Relaxed structures from a DFT study of SiCl3CH3 adsorbed on Ni/Si-terminated NiSi(111)

They can include metastable forms and reference structures, such as a clean host or a free molecule. Learned potentials proposed many of the starting structures, and made any amorphous part.

A slab (CCl3H3Ni42Si49), relaxed in rev-vdW-DF2 with the first 51 atoms held:
98
Lattice="12.2077 0 0 -3.6401 9.4845 0 0 0 27.5" pbc="T T F"
Si 10.925 0.632 6
Si 5.643 3.794 6
Si 0.36 6.955 6
Ni 10.224 2.833 6.214
Ni 4.942 5.995 6.214
Ni -0.341 9.156 6.214
Si 5.426 0.475 6.349
Si 0.144 3.637 6.349
Si 7.069 6.798 6.349
Si 1.746 1.488 6.425
Si 8.671 4.65 6.425
Si 3.389 7.811 6.425
Ni 3.874 2.291 6.56
Ni -1.409 5.453 6.56
Ni 5.516 8.614 6.56
Si 8.455 1.331 6.774
Si 3.172 4.492 6.774
Si -2.11 7.654 6.774
Ni 6.365 2.25 7.511
Ni 1.083 5.412 7.511
Ni 8.008 8.573 7.511
Ni -0.119 1.743 7.78
Ni 6.806 4.905 7.78
Ni 1.523 8.066 7.78
Si 9.998 2.662 8.517
Si 4.716 5.824 8.517
Si -0.567 8.985 8.517
Ni 2.372 1.702 8.731
Ni 9.297 4.863 8.731
Ni 4.015 8.025 8.731
Si 6.102 0.357 8.942
Si 4.499 2.505 8.866
Si 0.82 3.518 8.942
Si -0.783 5.667 8.866
Si 7.745 6.68 8.942
Si 6.142 8.828 8.866
Ni 8.229 1.16 9.077
Ni 2.947 4.321 9.077
Ni -2.336 7.483 9.077
Si 0.603 0.2 9.291
Si 7.528 3.361 9.291
Si 2.246 6.522 9.291
Ni 10.721 1.119 10.028
Ni 5.438 4.28 10.028
Ni 0.156 7.441 10.028
Ni 4.236 0.612 10.296
Ni -1.046 3.773 10.296
Ni 5.879 6.934 10.296
Si 2.147 1.531 11.033
Si 9.072 4.692 11.033
Si 3.789 7.854 11.033
Ni 6.722 0.557 11.231
Ni 1.442 3.716 11.225
Ni 8.367 6.878 11.228
Si 8.86 1.341 11.413
Si 3.577 4.506 11.413
Si -1.703 7.665 11.416
Si 5.171 2.369 11.484
Si -0.111 5.526 11.489
Si 6.814 8.687 11.49
Ni 0.381 0.003 11.571
Ni 7.307 3.166 11.574
Ni 2.024 6.326 11.573
Si -0.316 2.225 11.792
Si 6.607 5.386 11.795
Si 1.326 8.546 11.791
Ni 9.766 3.137 12.54
Ni 4.483 6.299 12.544
Ni -0.807 9.461 12.553
Ni 3.285 2.619 12.857
Ni -1.998 5.775 12.857
Ni 4.931 8.935 12.858
Si 6.564 0.282 13.641
Si 1.273 3.452 13.637
Si 8.197 6.618 13.634
Ni 5.728 2.527 13.712
Ni 0.436 5.687 13.716
Ni 7.359 8.85 13.722
Si 0.923 0.041 13.933
Si 7.862 3.209 13.936
Si 2.572 6.359 13.934
Si 9.495 1.246 14.029
Ni -0.502 1.864 13.984
Si 4.215 4.404 14.033
Ni 6.426 5.027 13.988
Si -1.07 7.56 14.033
Ni 1.141 8.185 13.984
Si 4.216 0.91 14.196
Si -1.085 4.069 14.236
Si 5.839 7.23 14.24
H -0.608 1.72 16.874
Cl 2.575 0.608 17.2
Cl 1.995 3.884 17.152
C -0.327 1.789 17.937
Si 1.482 2.122 18.084
H 11.632 0.84 18.434
H -0.9 2.602 18.405
Cl 2.064 2.247 20.047

A slab (CCl3H3Ni42Si49), relaxed in rev-vdW-DF2 with the first 51 atoms held:
98
Lattice="12.2077 0 0 -3.6401 9.4845 0 0 0 27.5" pbc="T T F"
Si 10.925 0.632 6
Si 5.643 3.794 6
Si 0.36 6.955 6
Ni 10.224 2.833 6.214
Ni 4.942 5.995 6.214
Ni -0.341 9.156 6.214
Si 5.426 0.475 6.349
Si 0.144 3.637 6.349
Si 7.069 6.798 6.349
Si 1.746 1.488 6.425
Si 8.671 4.65 6.425
Si 3.389 7.811 6.425
Ni 3.874 2.291 6.56
Ni -1.409 5.453 6.56
Ni 5.516 8.614 6.56
Si 8.455 1.331 6.774
Si 3.172 4.492 6.774
Si -2.11 7.654 6.774
Ni 6.365 2.25 7.511
Ni 1.083 5.412 7.511
Ni 8.008 8.573 7.511
Ni -0.119 1.743 7.78
Ni 6.806 4.905 7.78
Ni 1.523 8.066 7.78
Si 9.998 2.662 8.517
Si 4.716 5.824 8.517
Si -0.567 8.985 8.517
Ni 2.372 1.702 8.731
Ni 9.297 4.863 8.731
Ni 4.015 8.025 8.731
Si 6.102 0.357 8.942
Si 4.499 2.505 8.866
Si 0.82 3.518 8.942
Si -0.783 5.667 8.866
Si 7.745 6.68 8.942
Si 6.142 8.828 8.866
Ni 8.229 1.16 9.077
Ni 2.947 4.321 9.077
Ni -2.336 7.483 9.077
Si 0.603 0.2 9.291
Si 7.528 3.361 9.291
Si 2.246 6.522 9.291
Ni 10.721 1.119 10.028
Ni 5.438 4.28 10.028
Ni 0.156 7.441 10.028
Ni 4.236 0.612 10.296
Ni -1.046 3.773 10.296
Ni 5.879 6.934 10.296
Si 2.147 1.531 11.033
Si 9.072 4.692 11.033
Si 3.789 7.854 11.033
Ni 6.724 0.555 11.228
Ni 1.439 3.718 11.231
Ni 8.367 6.877 11.224
Si 8.862 1.343 11.416
Si 3.577 4.503 11.413
Si -1.705 7.667 11.413
Si 5.172 2.364 11.49
Si -0.112 5.531 11.485
Si 6.814 8.688 11.489
Ni 0.381 0.003 11.572
Ni 7.305 3.164 11.571
Ni 2.025 6.327 11.574
Si -0.317 2.223 11.792
Si 6.609 5.386 11.791
Si 1.324 8.548 11.795
Ni 4.483 6.298 12.54
Ni -0.8 9.461 12.544
Ni 9.758 3.139 12.553
Ni 3.288 2.613 12.858
Ni -1.998 5.78 12.857
Ni 4.927 8.937 12.857
Si 6.554 0.295 13.634
Si 1.28 3.444 13.64
Si 8.197 6.614 13.636
Ni 5.716 2.527 13.722
Ni 0.445 5.688 13.713
Ni 7.361 8.849 13.716
Si 0.929 0.037 13.934
Si 7.848 3.203 13.932
Si 2.579 6.371 13.936
Si 9.495 1.237 14.033
Ni -0.502 1.862 13.984
Si 4.212 4.407 14.029
Ni 6.422 5.026 13.983
Si -1.068 7.566 14.032
Ni 1.143 8.189 13.988
Si 4.196 0.907 14.241
Si -1.068 4.072 14.2
Si 5.839 7.231 14.236
H 6.287 4.922 16.874
Cl 8.941 7.024 17.148
Cl 9.442 3.735 17.198
C 6.57 4.986 17.937
Si 8.386 5.275 18.082
H 6.297 4.046 18.437
H 6.018 5.816 18.402
Cl 8.974 5.388 20.044

A slab (CCl3H3Ni42Si49), relaxed in rev-vdW-DF2 with the first 51 atoms held:
98
Lattice="12.2077 0 0 -3.6401 9.4845 0 0 0 27.5" pbc="T T F"
Si 10.925 0.632 6
Si 5.643 3.794 6
Si 0.36 6.955 6
Ni 10.224 2.833 6.214
Ni 4.942 5.995 6.214
Ni -0.341 9.156 6.214
Si 5.426 0.475 6.349
Si 0.144 3.637 6.349
Si 7.069 6.798 6.349
Si 1.746 1.488 6.425
Si 8.671 4.65 6.425
Si 3.389 7.811 6.425
Ni 3.874 2.291 6.56
Ni -1.409 5.453 6.56
Ni 5.516 8.614 6.56
Si 8.455 1.331 6.774
Si 3.172 4.492 6.774
Si -2.11 7.654 6.774
Ni 6.365 2.25 7.511
Ni 1.083 5.412 7.511
Ni 8.008 8.573 7.511
Ni -0.119 1.743 7.78
Ni 6.806 4.905 7.78
Ni 1.523 8.066 7.78
Si 9.998 2.662 8.517
Si 4.716 5.824 8.517
Si -0.567 8.985 8.517
Ni 2.372 1.702 8.731
Ni 9.297 4.863 8.731
Ni 4.015 8.025 8.731
Si 6.102 0.357 8.942
Si 4.499 2.505 8.866
Si 0.82 3.518 8.942
Si -0.783 5.667 8.866
Si 7.745 6.68 8.942
Si 6.142 8.828 8.866
Ni 8.229 1.16 9.077
Ni 2.947 4.321 9.077
Ni -2.336 7.483 9.077
Si 0.603 0.2 9.291
Si 7.528 3.361 9.291
Si 2.246 6.522 9.291
Ni 10.721 1.119 10.028
Ni 5.438 4.28 10.028
Ni 0.156 7.441 10.028
Ni 4.236 0.612 10.296
Ni -1.046 3.773 10.296
Ni 5.879 6.934 10.296
Si 2.147 1.531 11.033
Si 9.072 4.692 11.033
Si 3.789 7.854 11.033
Ni 6.724 0.553 11.227
Ni 1.439 3.72 11.235
Ni 8.367 6.878 11.227
Si 8.861 1.337 11.417
Si 3.579 4.502 11.415
Si -1.705 7.669 11.413
Si 5.173 2.363 11.489
Si -0.11 5.535 11.473
Si 6.813 8.687 11.491
Ni 0.381 0.003 11.574
Ni 7.306 3.163 11.571
Ni 2.027 6.327 11.572
Si -0.314 2.222 11.789
Si 6.609 5.385 11.795
Si 1.324 8.547 11.795
Ni 9.756 3.134 12.544
Ni 4.486 6.298 12.541
Ni -0.8 9.459 12.546
Ni -1.994 5.78 12.847
Ni 3.292 2.61 12.857
Ni 4.928 8.935 12.861
Si 6.555 0.292 13.634
Si 1.288 3.436 13.646
Si 8.201 6.61 13.635
Ni 5.717 2.524 13.72
Ni 0.449 5.684 13.698
Ni 7.365 8.845 13.719
Si 0.932 0.038 13.936
Si 7.849 3.195 13.937
Si 2.582 6.367 13.935
Si 9.496 1.239 14.037
Ni -0.502 1.858 13.984
Si 4.217 4.404 14.033
Ni 6.427 5.024 13.987
Si -1.064 7.559 14.036
Ni 1.145 8.183 13.987
Si 4.198 0.902 14.241
Si -1.065 4.066 14.163
Si 5.844 7.227 14.238
H 11.349 1.759 16.929
Cl 9.547 4.641 16.99
Cl 0.63 4.739 17.518
C 11.157 2.031 17.979
Si -1.122 3.868 18.144
H 10.202 1.585 18.293
H -0.242 1.63 18.606
Cl -1.473 4.439 20.082

A slab (CCl3H3Ni42Si49), relaxed in rev-vdW-DF2 with the first 51 atoms held:
98
Lattice="12.2077 0 0 -3.6401 9.4845 0 0 0 27.5" pbc="T T F"
Si 10.925 0.632 6
Si 5.643 3.794 6
Si 0.36 6.955 6
Ni 10.224 2.833 6.214
Ni 4.942 5.995 6.214
Ni -0.341 9.156 6.214
Si 5.426 0.475 6.349
Si 0.144 3.637 6.349
Si 7.069 6.798 6.349
Si 1.746 1.488 6.425
Si 8.671 4.65 6.425
Si 3.389 7.811 6.425
Ni 3.874 2.291 6.56
Ni -1.409 5.453 6.56
Ni 5.516 8.614 6.56
Si 8.455 1.331 6.774
Si 3.172 4.492 6.774
Si -2.11 7.654 6.774
Ni 6.365 2.25 7.511
Ni 1.083 5.412 7.511
Ni 8.008 8.573 7.511
Ni -0.119 1.743 7.78
Ni 6.806 4.905 7.78
Ni 1.523 8.066 7.78
Si 9.998 2.662 8.517
Si 4.716 5.824 8.517
Si -0.567 8.985 8.517
Ni 2.372 1.702 8.731
Ni 9.297 4.863 8.731
Ni 4.015 8.025 8.731
Si 6.102 0.357 8.942
Si 4.499 2.505 8.866
Si 0.82 3.518 8.942
Si -0.783 5.667 8.866
Si 7.745 6.68 8.942
Si 6.142 8.828 8.866
Ni 8.229 1.16 9.077
Ni 2.947 4.321 9.077
Ni -2.336 7.483 9.077
Si 0.603 0.2 9.291
Si 7.528 3.361 9.291
Si 2.246 6.522 9.291
Ni 10.721 1.119 10.028
Ni 5.438 4.28 10.028
Ni 0.156 7.441 10.028
Ni 4.236 0.612 10.296
Ni -1.046 3.773 10.296
Ni 5.879 6.934 10.296
Si 2.147 1.531 11.033
Si 9.072 4.692 11.033
Si 3.789 7.854 11.033
Ni 6.724 0.554 11.225
Ni 1.442 3.716 11.228
Ni 8.364 6.88 11.231
Si 8.86 1.344 11.413
Si 3.579 4.503 11.416
Si -1.705 7.664 11.413
Si 5.171 2.365 11.489
Si -0.111 5.525 11.49
Si 6.813 8.692 11.484
Ni 0.382 0.004 11.574
Ni 7.306 3.165 11.572
Ni 2.023 6.326 11.571
Si -0.318 2.225 11.795
Si 6.608 5.384 11.792
Si 1.326 8.548 11.791
Ni 9.766 3.138 12.544
Ni -0.799 9.46 12.54
Ni 4.476 6.3 12.553
Ni 3.285 2.614 12.857
Ni -1.994 5.774 12.858
Ni 4.928 8.941 12.857
Si 6.555 0.29 13.637
Si 1.272 3.456 13.634
Si 8.205 6.605 13.64
Ni 5.719 2.525 13.716
Ni 0.433 5.688 13.722
Ni 7.37 8.849 13.713
Si 0.937 0.047 13.936
Si 7.854 3.198 13.935
Si 2.566 6.364 13.932
Si 9.498 1.242 14.033
Ni -0.499 1.865 13.988
Si 4.213 4.398 14.032
Ni 6.423 5.023 13.984
Si -1.07 7.569 14.029
Ni 1.14 8.187 13.983
Si 4.197 0.907 14.236
Si -1.086 4.068 14.24
Si 5.857 7.233 14.199
H 1.012 8.039 16.872
Cl 7.287 0.677 17.151
Cl 4.176 6.877 17.2
C 1.293 8.102 17.935
Si 3.106 8.407 18.083
H 1.028 7.157 18.431
H 0.732 8.924 18.402
Cl 3.69 8.524 20.046

A slab (CCl3H3Ni42Si49), relaxed in rev-vdW-DF2 with the first 51 atoms held:
98
Lattice="12.2077 0 0 -3.6401 9.4845 0 0 0 27.5" pbc="T T F"
Si 10.925 0.632 6
Si 5.643 3.794 6
Si 0.36 6.955 6
Ni 10.224 2.833 6.214
Ni 4.942 5.995 6.214
Ni -0.341 9.156 6.214
Si 5.426 0.475 6.349
Si 0.144 3.637 6.349
Si 7.069 6.798 6.349
Si 1.746 1.488 6.425
Si 8.671 4.65 6.425
Si 3.389 7.811 6.425
Ni 3.874 2.291 6.56
Ni -1.409 5.453 6.56
Ni 5.516 8.614 6.56
Si 8.455 1.331 6.774
Si 3.172 4.492 6.774
Si -2.11 7.654 6.774
Ni 6.365 2.25 7.511
Ni 1.083 5.412 7.511
Ni 8.008 8.573 7.511
Ni -0.119 1.743 7.78
Ni 6.806 4.905 7.78
Ni 1.523 8.066 7.78
Si 9.998 2.662 8.517
Si 4.716 5.824 8.517
Si -0.567 8.985 8.517
Ni 2.372 1.702 8.731
Ni 9.297 4.863 8.731
Ni 4.015 8.025 8.731
Si 6.102 0.357 8.942
Si 4.499 2.505 8.866
Si 0.82 3.518 8.942
Si -0.783 5.667 8.866
Si 7.745 6.68 8.942
Si 6.142 8.828 8.866
Ni 8.229 1.16 9.077
Ni 2.947 4.321 9.077
Ni -2.336 7.483 9.077
Si 0.603 0.2 9.291
Si 7.528 3.361 9.291
Si 2.246 6.522 9.291
Ni 10.721 1.119 10.028
Ni 5.438 4.28 10.028
Ni 0.156 7.441 10.028
Ni 4.236 0.612 10.296
Ni -1.046 3.773 10.296
Ni 5.879 6.934 10.296
Si 2.147 1.531 11.033
Si 9.072 4.692 11.033
Si 3.789 7.854 11.033
Ni 6.725 0.553 11.227
Ni 1.438 3.72 11.238
Ni 8.366 6.878 11.226
Si 8.862 1.337 11.418
Si 3.579 4.502 11.415
Si -1.706 7.67 11.409
Si 5.174 2.363 11.49
Si -0.11 5.536 11.47
Si 6.813 8.687 11.492
Ni 0.381 0.003 11.573
Ni 7.307 3.164 11.573
Ni 2.027 6.328 11.574
Si -0.315 2.221 11.788
Si 6.609 5.385 11.795
Si 1.325 8.548 11.795
Ni 9.756 3.134 12.547
Ni 4.486 6.298 12.541
Ni -0.799 9.459 12.545
Ni -1.994 5.78 12.841
Ni 3.293 2.609 12.858
Ni 4.928 8.935 12.862
Si 6.554 0.293 13.634
Si 1.289 3.433 13.648
Si 8.203 6.611 13.634
Ni 5.715 2.523 13.722
Ni 0.452 5.681 13.696
Ni 7.365 8.846 13.72
Si 0.932 0.042 13.937
Si 7.848 3.192 13.942
Si 2.584 6.366 13.936
Si 9.495 1.237 14.042
Ni -0.504 1.859 13.98
Si 4.219 4.404 14.033
Ni 6.43 5.023 13.988
Si -1.067 7.56 14.023
Ni 1.145 8.182 13.987
Si 4.197 0.901 14.246
Si -1.062 4.069 14.162
Si 5.845 7.227 14.237
H 0.469 6.804 16.85
Cl 9.835 4.931 17.043
Cl 0.601 3.507 17.577
C 0.192 6.68 17.908
Si -0.629 5.047 18.158
H -0.488 7.495 18.195
H 1.101 6.738 18.524
Cl -1.147 4.754 20.12
